Relaxed surfaces of BaLaAlO4 (P212121)

Miller indices refer to the conventional cell with roughly a = 5.9 Å, b = 7.3 Å, c = 9.9 Å. A slab's termination, or an adsorbate's site, needn't be the most stable one. Unless it was free, the lattice is the bulk crystal's, which may come from another functional.

A (010) slab (8 Al, 8 Ba, 8 La and 32 O atoms), relaxed in r2SCAN with the first 24 atoms held:
56
Lattice="5.8305 0 0 0 9.8586 0 0 0 30.3666" pbc="T T F"
Ba 2.989 4.13 12.738
O 0.031 4.186 12.747
O 1.405 6.745 12.896
Al 2.815 0.827 13.166
O 4.425 6.63 13.272
O 4.321 1.7 13.454
Al 0.1 5.756 13.561
O 1.51 1.815 13.83
O 2.884 9.116 13.98
Ba 5.757 9.06 13.988
La 5.739 2.985 15.163
O 3.602 4.428 15.187
O 0.687 5.431 15.18
La 2.824 6.874 15.204
O 5.799 0.743 16.387
Ba 2.842 0.799 16.378
O 4.425 8.043 16.536
Al 3.016 4.103 16.806
O 1.406 8.158 16.912
O 1.509 3.229 17.094
Al 5.73 9.032 17.201
O 4.321 3.114 17.47
Ba 0.074 5.728 17.628
O 2.947 5.672 17.62
O 2.862 4.768 7.914
La 2.752 6.956 8.131
O 4.152 8.471 8.966
Ba 2.853 1.134 9.11
O 0.266 0.771 9.295
O 1.121 7.822 9.439
Al 3.013 4.247 9.575
Al 5.666 9.012 9.75
O 4.33 3.276 10.176
O 1.627 3.437 10.27
O 3.175 5.891 10.288
Ba 0.086 5.503 10.44
La 0.095 1.934 11.399
O 2.348 0.495 11.506
O 5.182 9.112 11.455
La 3.02 7.967 11.626
La 0.105 1.892 18.741
O 2.267 0.747 18.911
O 5.264 9.364 18.86
La 3.01 7.925 18.968
Ba 3.001 4.355 19.926
O 0.26 3.967 20.079
O 4.542 6.422 20.096
O 1.415 6.583 20.191
Al 2.751 0.847 20.616
Al 0.097 5.611 20.792
O 4.036 2.036 20.928
O 3.181 9.088 21.071
Ba 5.769 8.725 21.256
O 1.236 1.388 21.4
La 5.667 2.903 22.236
O 5.777 5.09 22.452

A (001) slab (8 Al, 8 Ba, 8 La and 32 O atoms), relaxed in r2SCAN:
56
Lattice="5.8305 0 0 0 7.2801 0 0 0 34.4767" pbc="T T F"
La 2.837 5.191 8.18
O 1.524 3.321 8.333
O 4.422 3.628 8.274
O 2.981 0.208 8.952
Ba 0.159 0.877 9.02
Al 0.087 3.976 9.06
O 0.473 5.667 9.291
O 3.377 5.298 10.564
Al 3.014 7.003 10.641
Ba 3.027 2.816 10.651
O 0.026 3.158 10.659
O 1.55 0.228 11.494
O 4.39 0.444 11.5
La 5.734 5.461 11.794
La 0.1 1.838 12.848
O 4.324 3.749 13.128
O 1.461 4.134 13.064
Al 2.808 3.448 13.969
Ba 2.829 6.63 13.964
O 5.781 6.724 13.986
O 2.266 1.804 14.236
O 5.179 1.839 15.317
Al 5.728 0.202 15.588
O 2.876 4.22 15.561
Ba 5.749 4.292 15.585
O 1.409 7.158 16.436
O 4.413 6.791 16.541
La 3.009 1.831 16.715
La 2.821 5.472 17.761
O 1.417 3.151 17.936
O 4.421 3.518 18.041
O 2.955 0.58 18.915
Ba 0.081 0.652 18.892
Al 0.102 3.842 18.889
O 0.651 5.479 19.16
O 3.565 5.444 20.241
Ba 3.002 2.99 20.513
O 0.049 3.084 20.49
Al 3.022 7.088 20.508
O 1.507 0.109 21.349
O 4.37 0.494 21.413
La 5.731 5.478 21.629
La 0.097 1.821 22.682
O 4.281 3.869 22.982
O 1.44 4.084 22.977
Al 2.816 3.363 23.836
Ba 2.804 6.456 23.826
O 5.804 6.798 23.817
O 2.453 1.658 23.913
O 5.358 2.027 25.186
Al 5.743 0.336 25.417
O 2.85 3.848 25.525
Ba 5.672 4.517 25.457
O 4.307 6.961 26.144
O 1.409 7.268 26.203
La 2.994 1.551 26.297

A (120) slab (16 Al, 16 Ba, 16 La and 64 O atoms), relaxed in r2SCAN with the first 46 atoms held:
112
Lattice="9.8586 0 0 0 13.7469 0 0 0 28.8879" pbc="T T F"
La 2.985 9.385 12.097
La 1.944 2.666 12.194
Al 0.827 5.846 12.243
Al 4.103 12.89 12.349
O 3.114 0.602 12.476
O 5.431 10.054 12.495
Ba 0.799 12.516 12.62
Ba 4.13 5.767 12.697
O 1.7 7.277 12.795
O 6.63 7.268 13.005
Ba 9.06 8.778 13.103
Ba 5.728 2.029 13.181
O 8.043 0.196 13.324
O 0.502 4.492 13.306
Al 9.032 1.655 13.451
Al 5.756 8.699 13.558
La 6.874 11.879 13.606
La 7.914 5.161 13.703
O 4.428 12.53 14.033
O 1.815 10.037 14.075
O 0.743 1.282 14.178
O 4.186 8.209 14.212
O 3.229 2.964 14.394
O 8.158 2.78 14.494
O 5.672 4.462 14.71
O 9.116 11.282 14.676
O 6.745 9.454 14.813
O 9.357 6.961 14.855
La 2.985 0.583 15.185
La 1.944 7.612 15.282
Al 0.827 10.792 15.33
Al 4.103 4.089 15.437
O 5.431 1.252 15.582
O 3.114 5.548 15.564
Ba 0.799 3.715 15.707
Ba 4.13 10.713 15.785
O 1.7 12.223 15.883
O 6.63 12.214 16.092
Ba 9.06 13.724 16.191
Ba 5.728 6.975 16.268
O 8.043 5.142 16.412
O 0.502 9.437 16.393
Al 9.032 6.601 16.539
Al 5.756 13.645 16.645
La 6.874 3.078 16.694
La 7.914 10.106 16.791
O 2.295 13.689 8.324
O 2.841 6.757 8.598
O 9.242 1.42 8.79
O 9.696 10.568 8.791
O 5.635 8.255 8.855
Al 1.021 0.892 9.12
La 3.181 4.634 9.237
La 1.831 11.566 9.219
O 5.492 4.939 9.331
Al 3.974 7.948 9.268
Ba 0.668 7.973 9.427
O 3.018 9.432 9.477
Ba 4.215 0.955 9.727
O 1.884 2.374 9.694
Ba 9.041 3.665 9.874
Ba 5.822 10.583 10.04
O 6.621 2.214 10.129
O 0.576 13.363 10.322
Al 9.028 10.437 10.398
Al 5.848 3.725 10.531
La 6.726 7.016 10.521
O 8.032 8.982 10.505
La 8.091 0.321 10.58
O 1.851 5.019 11.035
O 4.307 7.517 10.989
O 4.228 3.317 11.153
O 8.106 11.672 11.24
O 0.696 10.104 11.264
O 3.203 11.772 11.315
O 9.187 6.338 11.426
O 5.627 13.262 11.516
O 6.778 4.55 11.747
O 9.35 2.075 11.781
O 1.849 1.194 17.141
O 4.42 3.669 17.107
O 0.697 6.229 17.371
O 4.258 13.153 17.462
O 8.132 7.719 17.573
O 3.176 7.819 17.648
O 5.625 9.387 17.623
O 9.158 2.427 17.735
O 6.781 0.725 17.853
O 9.236 11.974 17.899
La 3.162 5.423 18.308
Al 0.919 2.019 18.357
O 3.103 10.509 18.383
La 1.797 12.475 18.366
Al 4.099 9.054 18.49
O 5.506 6.128 18.565
O 1.692 3.53 18.759
Ba 0.893 8.908 18.848
Ba 4.111 2.079 19.014
O 6.813 3.37 19.194
Ba 9.144 4.79 19.161
O 7.948 10.059 19.41
Ba 5.598 11.518 19.461
O 0.563 0.805 19.557
Al 8.903 11.543 19.62
La 8.11 1.11 19.651
La 6.761 7.925 19.669
Al 5.95 4.852 19.768
O 0.706 11.236 20.033
O 4.313 4.324 20.098
O 4.767 8.923 20.097
O 7.77 12.734 20.29
O 7.224 5.802 20.564

A (011) slab (8 Al, 8 Ba, 8 La and 32 O atoms), relaxed in r2SCAN with the first 22 atoms held:
56
Lattice="5.8305 0 0 0 12.2553 0 0 0 27.4928" pbc="T T F"
Al 2.815 7.035 11.632
O 1.51 8.225 11.58
La 3.007 3.854 11.99
La 5.739 9.957 11.957
O 2.947 1.323 12.337
Ba 0.074 1.373 12.31
Al 3.016 11.832 12.614
O 2.884 6.255 13.219
Ba 5.757 6.215 13.26
O 1.509 11.301 13.366
O 4.321 11.432 13.736
O 1.405 3.705 13.756
O 4.425 3.835 14.127
Ba 2.842 8.921 14.233
O 5.799 8.881 14.273
Al 0.1 3.304 14.878
Ba 2.989 1.507 15.182
O 0.031 1.558 15.156
La 2.824 5.179 15.536
La 0.091 11.282 15.503
O 4.425 6.912 15.913
Al 5.73 8.102 15.86
O 1.658 11.58 8.225
Ba 2.608 4.355 8.384
O 5.828 5.009 8.538
O 4.437 11.755 8.522
Ba 3.085 9.623 9.016
Al 0.165 11.204 9.023
O 0.032 9.383 9.272
La 2.857 0.685 9.659
O 4.156 2.867 9.843
Al 5.614 3.86 9.89
La 0.11 7.024 9.856
O 1.298 2.996 10.195
O 2.359 5.967 10.303
O 0.591 11.837 10.652
O 3.493 11.021 11.146
O 5.184 4.977 11.201
O 4.36 7.856 11.399
O 1.445 7.281 16.094
O 0.577 4.115 16.346
O 2.268 10.159 16.292
O 3.506 3.299 16.84
O 5.274 9.169 17.19
O 4.213 12.14 17.298
La 3.026 8.113 17.637
Al 2.699 11.277 17.603
O 1.241 0.014 17.65
La 5.772 2.196 17.834
O 2.947 5.753 18.221
Al 3.08 3.932 18.47
Ba 0.17 5.514 18.477
O 1.522 3.381 18.971
O 2.913 10.128 18.955
Ba 5.523 10.781 19.109
O 4.574 3.556 19.267

A (101) slab (12 Al, 12 Ba, 12 La and 48 O atoms), relaxed in r2SCAN:
84
Lattice="7.2801 0 0 0 11.4537 0 0 0 30.4831" pbc="T T F"
La 5.795 1.051 8.184
La 1.498 6.742 8.29
O 0.65 4.709 8.651
O 1.785 9.044 8.721
O 6.458 10.51 8.651
O 6.694 7.674 8.848
O 0.525 1.865 8.864
O 3.578 6.187 9.2
O 3.912 0.563 9.345
Ba 4.2 9.125 9.339
Al 0.145 9.202 9.315
O 5.471 3.104 9.461
Ba 2.995 3.351 9.462
Al 7.187 3.391 9.486
Ba 6.415 6.242 10.937
Al 3.253 6.302 10.928
O 1.583 6.818 10.866
Ba 0.804 0.478 11.121
Al 3.982 0.513 11.1
O 7.222 9.347 11.085
O 0.347 3.527 11.19
O 3.708 4.802 11.75
O 4.151 7.629 11.71
O 3.311 10.457 11.72
O 5.597 0.608 11.762
O 3.104 1.892 11.795
La 5.476 2.98 12.417
La 1.819 8.587 12.542
La 5.521 9.628 12.904
La 1.79 3.82 13.093
O 6.685 4.857 13.649
O 0.165 1.975 13.697
O 6.791 7.754 13.661
O 0.656 10.565 13.69
O 1.847 6.284 13.761
O 4.072 3.209 14.322
Al 0.201 6.275 14.347
Ba 4.29 6.258 14.325
Ba 3.029 0.442 14.434
O 3.569 8.985 14.39
Al 7.11 0.447 14.506
O 5.469 11.353 14.766
O 1.829 3.925 15.717
Al 3.47 3.377 15.977
Ba 6.669 3.383 16.05
O 7.209 6.293 16.093
Al 3.841 9.004 16.136
O 0.432 0.616 16.162
Ba 0.65 9.02 16.158
O 5.487 8.995 16.722
O 3.805 1.85 16.786
O 4.296 4.713 16.793
O 3.151 7.524 16.822
O 3.045 10.421 16.834
La 5.43 0.004 17.39
La 1.881 5.65 17.579
La 5.459 6.691 17.941
La 1.836 0.845 18.066
O 6.744 1.933 18.688
O 1.957 3.216 18.721
O 0.068 10.476 18.734
O 6.951 4.821 18.763
O 0.511 7.649 18.773
O 3.987 0.297 19.293
Al 0.342 3.311 19.383
Ba 4.444 3.346 19.362
O 3.582 5.931 19.398
Ba 2.775 9.036 19.546
O 5.223 8.46 19.617
Al 6.894 8.976 19.555
Al 3.547 0.433 20.997
Ba 6.635 0.473 21.021
O 1.831 0.72 21.022
O 0.272 3.261 21.138
Ba 0.56 6.153 21.144
Al 3.785 6.076 21.168
O 7.218 9.091 21.283
O 4.165 1.959 21.62
O 3.054 7.604 21.635
O 2.818 4.768 21.832
O 5.425 6.234 21.762
O 4.29 10.569 21.832
La 5.138 8.536 22.193
La 2.155 2.774 22.299

A (111) slab (12 Al, 12 Ba, 12 La and 48 O atoms), relaxed in r2SCAN with the first 32 atoms held:
84
Lattice="9.3271 0 0 3.6447 10.8583 0 0 0 28.2354" pbc="T T F"
Ba 6.167 1.526 12.032
O 3.346 2.681 11.956
Ba 6.124 10.606 12.072
La 11.84 9.301 12.165
O 5.712 5.381 12.338
O 9.331 9.505 12.305
O 7.944 3.825 12.574
Ba 9.057 6.676 12.637
O 1.576 4.633 13.382
Al 6.61 4.47 13.536
O 2.552 7.367 13.565
O 7.695 0.414 13.731
O 1.165 1.687 13.834
La 5.24 7.343 13.924
Al 8.615 9.73 13.902
O 4.378 0.533 14.05
O 7.28 8.58 14.036
O 4.321 9.719 14.126
La 3.385 2.87 14.337
Al 9.325 0.477 14.371
O 5.893 3.109 14.401
Al 2.255 5.868 14.453
O 7.202 5.66 14.705
O 3.885 5.34 14.821
Ba 9.1 3.645 15.39
O 9.512 9.409 15.373
O 10.415 6.244 15.723
La 6.34 1.031 15.837
O 9.028 0.773 16.088
Ba 11.807 8.698 16.204
Ba 6.167 10.477 16.164
La 8.195 7.394 16.297
O 9.272 0.631 7.998
Ba 9.963 3.859 8.003
O 2.141 5.876 8.439
O 9.451 7.83 8.364
Ba 3.322 8.071 8.363
La 2.081 0.44 8.561
O 5.943 9.218 9.22
O 2.291 2.727 9.36
Al 10.186 6.614 9.378
O 5.216 6.461 9.455
Al 8.523 0.938 9.572
O 8.251 2.668 9.819
La 8.892 9.34 9.89
O 4.038 0.681 10.011
O 5.176 3.395 10.03
O 10.974 10.646 10.141
O 9.413 5.221 10.167
Al 3.781 2.42 10.257
La 6.892 4.817 10.275
Al 5.876 7.824 10.312
O 10.942 7.628 10.631
O 0.596 0.683 10.693
O 7.513 7.521 10.818
Ba 3.417 5.504 11.098
La 9.996 3.01 11.65
O 4.731 8.254 11.606
O 2.063 3.429 16.394
O 5.735 7.646 16.509
O 4.297 1.89 16.726
Ba 5.361 4.845 16.856
O 7.241 2.658 17.515
Al 2.917 2.544 17.656
O 8.18 5.42 17.715
O 7.79 9.449 17.815
O 3.536 6.78 17.893
La 11.063 5.41 17.994
Al 4.891 7.865 18.085
O 10.546 10.654 18.068
O 4.454 9.592 18.164
La 9.1 0.942 18.323
O 9.817 7.733 18.446
O 2.261 1.108 18.473
Al 8.039 3.866 18.538
O 3.55 3.785 18.702
Al 9.388 9.448 18.673
O 9.657 3.281 18.754
Ba 5.447 2.156 19.496
O 5.939 7.74 19.504
La 6.513 10.003 19.656
O 7.039 4.09 19.94
Ba 7.918 6.506 20.124
O 8.693 10.012 20.225

A (012) slab (12 Al, 12 Ba, 12 La and 48 O atoms), relaxed in r2SCAN:
84
Lattice="5.8305 0 0 0 17.5838 0 0 0 28.0616" pbc="T T F"
Ba 5.467 3.088 8.066
O 0.023 5.832 8.08
O 4.464 13.377 8.258
La 0.205 8.162 8.516
Ba 0.278 15.586 8.535
O 2.828 15.759 8.767
O 1.248 1.577 9.173
Al 3.232 14.149 9.264
O 2.295 7.689 9.434
O 4.424 9.824 9.435
O 1.405 10.202 9.446
La 5.674 11.988 9.574
O 4.391 1.404 9.685
Al 5.724 5.546 9.798
O 1.653 13.453 9.751
Al 2.826 9.293 9.953
O 4.387 4.478 10.199
Al 0.106 0.96 10.389
O 5.28 7.125 10.438
O 1.311 4.802 10.503
La 2.742 2.799 10.669
O 4.198 14.151 10.805
O 0.134 16.81 10.837
Ba 3.043 16.897 11.059
La 2.942 6.402 11.376
O 2.863 9.227 11.744
O 0.685 1.807 11.826
Ba 2.776 12.031 11.924
Ba 5.694 9.108 11.97
O 5.795 11.949 12.078
La 5.788 14.674 12.447
O 3.574 1.418 12.615
Ba 0 4.142 12.79
O 2.923 4.132 12.865
O 1.388 6.943 13.132
O 4.381 7.175 13.437
O 2.144 13.819 13.611
O 4.246 16.062 13.608
La 5.677 0.672 13.748
Al 2.982 2.606 13.758
O 1.381 16.416 13.819
Al 5.653 11.766 13.851
O 4.296 10.711 14.242
Al 2.738 15.362 14.211
Al 0.067 6.937 14.304
La 2.761 8.871 14.314
O 1.331 11.065 14.453
O 5.059 13.308 14.45
O 1.466 2.369 14.625
O 4.304 2.6 14.929
O 0.008 5.412 15.196
Ba 2.915 5.401 15.271
O 0.658 8.125 15.447
La 2.873 12.453 15.614
O 2.88 15.178 15.984
Ba 2.778 0.435 16.092
Ba 5.691 15.096 16.137
O 3.601 7.736 16.235
O 5.778 0.316 16.317
La 0.027 3.141 16.686
Ba 0.128 10.23 17.003
O 3.05 10.317 17.224
O 1.283 12.976 17.256
La 5.658 6.745 17.392
O 2.365 2.418 17.623
O 4.227 4.741 17.558
Al 3.021 8.583 17.673
O 1.472 5.065 17.862
Al 5.741 0.25 18.109
Al 2.809 3.997 18.263
O 4.568 13.674 18.31
O 1.476 8.14 18.376
La 2.759 15.139 18.488
O 5.21 1.854 18.628
O 4.32 16.925 18.616
O 1.509 17.303 18.627
Al 0.317 12.978 18.797
O 4.163 7.966 18.889
O 5.743 11.368 19.295
La 3.12 1.381 19.546
Ba 3.193 11.541 19.527
O 1.549 13.75 19.803
O 2.938 3.711 19.981
Ba 2.552 6.455 19.995

A (110) slab (12 Al, 12 Ba, 12 La and 48 O atoms), relaxed in r2SCAN:
84
Lattice="9.3271 0 0 0 9.8586 0 0 0 29.5695" pbc="T T F"
O 9.211 2.835 8.021
La 2.031 3.437 8.331
O 2.12 5.757 8.299
O 4.911 6.824 8.526
Ba 3.797 8.882 8.745
O 8.213 5.626 9.059
Al 3.663 5.83 9.132
Al 8.557 3.951 9.225
Ba 8.641 0.656 9.37
O 4.075 4.158 9.592
O 5.912 0.014 9.672
O 2.674 1.622 9.656
O 7.362 3.032 10.127
La 0.611 6.719 10.13
O 0.685 4.105 10.296
La 5.181 2.138 10.489
O 3.2 6.649 10.639
Ba 6.287 5.929 10.679
O 8.02 8.189 10.676
O 1.529 9.104 10.694
Al 6.606 9.132 11.145
Al 2.208 0.801 11.179
O 3.807 0.519 11.883
O 7.21 0.76 11.908
Ba 2.536 4.178 12.011
O 1.1 1.68 12.253
O 5.775 8.187 12.383
La 8.241 2.936 12.473
O 5.652 3.152 12.576
O 1.143 6.557 12.608
La 3.348 7.906 12.563
O 7.765 5.365 12.847
Ba 9.085 9.035 13.106
O 4.402 5.689 13.382
Al 9.294 5.718 13.611
Al 4.997 4.106 13.89
Ba 5.372 0.761 13.953
O 0.685 4.169 14.101
O 1.993 9.367 14.254
O 3.633 3.157 14.518
O 8.382 1.776 14.571
La 6.323 6.834 14.637
La 1.612 1.905 14.932
O 8.88 6.705 14.999
O 4.302 8.086 15.052
O 5.942 4.438 15.316
O 7.25 9.099 15.468
Ba 2.563 5.69 15.616
Al 2.938 9.035 15.68
Al 7.968 0.789 15.959
O 3.533 0.76 16.188
Ba 8.178 4.106 16.463
O 0.17 0.436 16.722
O 6.792 1.628 16.962
La 4.587 2.977 17.006
O 2.283 8.081 16.993
La 9.021 7.865 17.096
O 2.16 3.258 17.187
O 6.835 6.609 17.317
Ba 5.4 9.108 17.559
O 4.128 5.448 17.686
O 0.725 5.689 17.661
Al 1.329 4.203 18.424
Al 5.727 5.731 18.391
Ba 1.648 0.999 18.891
O 4.735 1.719 18.93
O 9.243 3.26 18.893
O 6.406 4.174 18.876
La 2.754 7.068 19.081
O 7.251 9.034 19.273
La 7.324 1.79 19.44
O 0.573 7.961 19.443
O 2.023 4.943 19.897
O 5.261 6.551 19.914
O 3.861 9.088 19.977
Ba 8.621 5.585 20.199
Al 8.706 8.88 20.345
Al 4.272 0.901 20.437
O 9.049 0.697 20.51
Ba 4.139 3.952 20.824
O 3.024 1.894 21.043
La 5.905 8.367 21.238
O 5.815 0.827 21.271
O 8.051 7.764 21.549
